Relaxed point defects in Al2Zn3GeSe8 (P-4)

Each is one defect in a periodic cell, named by the atoms that it adds and removes. Nearby atoms may have rearranged, and its site needn't be the most stable one. Unless it was free, the lattice is the bulk crystal's, which may come from another functional.

Al in place of one Ge atom (Al17Ge7Se64Zn24, charge -1), relaxed in r2SCAN+rVV10:
112
Lattice="-10.8749 -10.8749 0 10.8749 -10.8749 0 0 -10.8749 11.1427" pbc="T T T"
Al 0.004 -21.738 0.004
Al -2.719 -19.024 -0.001
Al 2.716 -19.034 0.013
Al -0.004 -16.313 0.002
Al 2.707 -13.595 0.001
Al 8.153 -13.595 0
Al -5.434 -10.872 0.001
Al -5.442 -5.446 0.004
Se -1.434 -17.588 1.436
Se 4.016 -17.597 1.447
Se -4.009 -15.037 1.442
Se 1.432 -15.042 1.442
Se 6.862 -15.035 1.444
Se -6.869 -12.152 1.433
Se -1.429 -12.153 1.439
Se 9.449 -12.152 1.438
Se 4.004 -12.148 1.438
Se -4.003 -9.601 1.439
Se 1.436 -9.602 1.439
Se 6.866 -9.6 1.438
Se -1.427 -6.714 1.433
Se 4.003 -6.711 1.434
Se 1.433 -4.166 1.443
Se 1.419 -20.463 1.454
Zn 0.004 -24.471 2.826
Zn -5.437 -19.028 2.811
Zn -5.441 -13.589 2.82
Zn 0.002 -13.602 2.819
Zn 5.427 -13.594 2.827
Zn -0.001 -8.161 2.813
Zn 5.422 -19.065 2.855
Zn 0.012 -18.993 2.859
Se 1.486 -23.038 4.121
Se -1.5 -20.464 4.114
Se 3.941 -20.468 4.104
Se -3.948 -17.604 4.119
Se 1.488 -17.592 4.116
Se 6.934 -17.607 4.118
Se -6.938 -15.028 4.111
Se -1.495 -15.032 4.115
Se 3.937 -15.031 4.108
Se 9.378 -15.029 4.113
Se -3.949 -12.162 4.121
Se 1.494 -12.164 4.114
Se 6.93 -12.17 4.119
Se -1.494 -9.593 4.111
Se 3.943 -9.59 4.109
Se 1.491 -6.732 4.117
Zn 5.404 -21.719 5.546
Zn 0.001 -27.183 5.577
Ge -2.714 -24.47 5.581
Ge 2.723 -24.459 5.572
Zn -5.427 -21.745 5.575
Zn 0.02 -21.715 5.6
Ge -8.149 -19.031 5.571
Ge -2.704 -19.027 5.574
Al 2.719 -19.031 5.574
Zn -5.434 -16.304 5.571
Zn 0.034 -16.324 5.551
Zn 5.415 -16.344 5.588
Ge -2.713 -13.59 5.557
Ge 2.726 -13.595 5.569
Zn 0.005 -10.873 5.571
Ge -2.718 -8.156 5.572
Se 1.296 -25.692 7.03
Se -1.279 -23.25 7.031
Se 4.158 -23.248 7.03
Se 1.284 -20.261 7.036
Se 6.729 -20.253 7.026
Se -4.142 -20.249 7.03
Se -6.717 -17.81 7.035
Se -1.276 -17.804 7.035
Se 4.165 -17.805 7.034
Se 9.596 -17.812 7.036
Se -4.139 -14.814 7.023
Se 1.296 -14.806 7.026
Se 6.724 -14.821 7.018
Se -1.282 -12.37 7.03
Se 4.16 -12.368 7.033
Se 1.298 -9.378 7.029
Zn -2.709 -21.749 8.321
Zn 2.687 -21.74 8.286
Zn -8.158 -16.314 8.328
Zn -2.719 -16.318 8.315
Zn 2.753 -16.326 8.278
Zn 8.147 -16.314 8.318
Zn -2.719 -10.869 8.314
Zn 2.726 -10.874 8.328
Se 1.27 -28.624 9.701
Se -1.283 -25.761 9.705
Se 4.158 -25.761 9.712
Se -4.164 -23.181 9.695
Se 1.271 -23.188 9.701
Se 6.709 -23.178 9.697
Se -6.714 -20.314 9.709
Se -1.276 -20.32 9.708
Se 4.147 -20.331 9.697
Se 9.598 -20.318 9.704
Se -4.169 -17.747 9.696
Se 1.281 -17.733 9.687
Se 6.708 -17.748 9.699
Se -1.281 -14.886 9.706
Se 4.156 -14.882 9.704
Se 1.272 -12.303 9.701
Al -2.722 -24.471 11.141
Al 0.003 -21.753 11.14
Al 5.429 -21.744 11.137
Al -2.724 -19.04 11.141
Al 2.715 -19.032 11.129
Al 0.009 -16.315 11.137
Al 5.436 -16.309 11.136
Al 2.724 -13.599 11.14
